Relaxed crystal structures

Pd2PtCd (Cmmm), relaxed in r2SCAN:
{"group": "Cmmm", "cell": {"a": 5.855, "b": 7.581, "c": 2.857}, "sites": [["Pd", "4e", 0.25, 0.25, 0], ["Pt", "2c", 0.5, 0, 0.5], ["Cd", "2d", 0, 0, 0.5]]}

PdCd4 (Im-3m), relaxed in r2SCAN:
{"group": "Im-3m", "cell": {"a": 6.214}, "sites": [["Pd", "2a", 0, 0, 0], ["Cd", "8c", 0.25, 0.25, 0.25]]}

Pd3Pt2 (I4/mmm), relaxed in r2SCAN:
{"group": "I4/mmm", "cell": {"a": 2.766, "c": 19.727}, "sites": [["Pd", "2a", 0, 0, 0], ["Pd", "4e", 0, 0, 0.2], ["Pt", "4e", 0, 0, 0.4]]}

Pd3Pt2 (I4/mmm), relaxed in PBEsol:
{"group": "I4/mmm", "cell": {"a": 2.75, "c": 19.435}, "sites": [["Pd", "2a", 0, 0, 0], ["Pd", "4e", 0, 0, 0.2002], ["Pt", "4e", 0, 0, 0.3999]]}

Pd3Cd (I4/mmm), relaxed in r2SCAN:
{"group": "I4/mmm", "cell": {"a": 4.002, "c": 7.936}, "sites": [["Pd", "2a", 0, 0, 0], ["Pd", "4d", 0, 0.5, 0.25], ["Cd", "2b", 0, 0, 0.5]]}

Cd (P63/mmc), no spin, relaxed in r2SCAN:
{"group": "P6_3/mmc", "cell": {"a": 2.962, "c": 5.772}, "sites": [["Cd", "2c", "1/3", "2/3", 0.25]]}
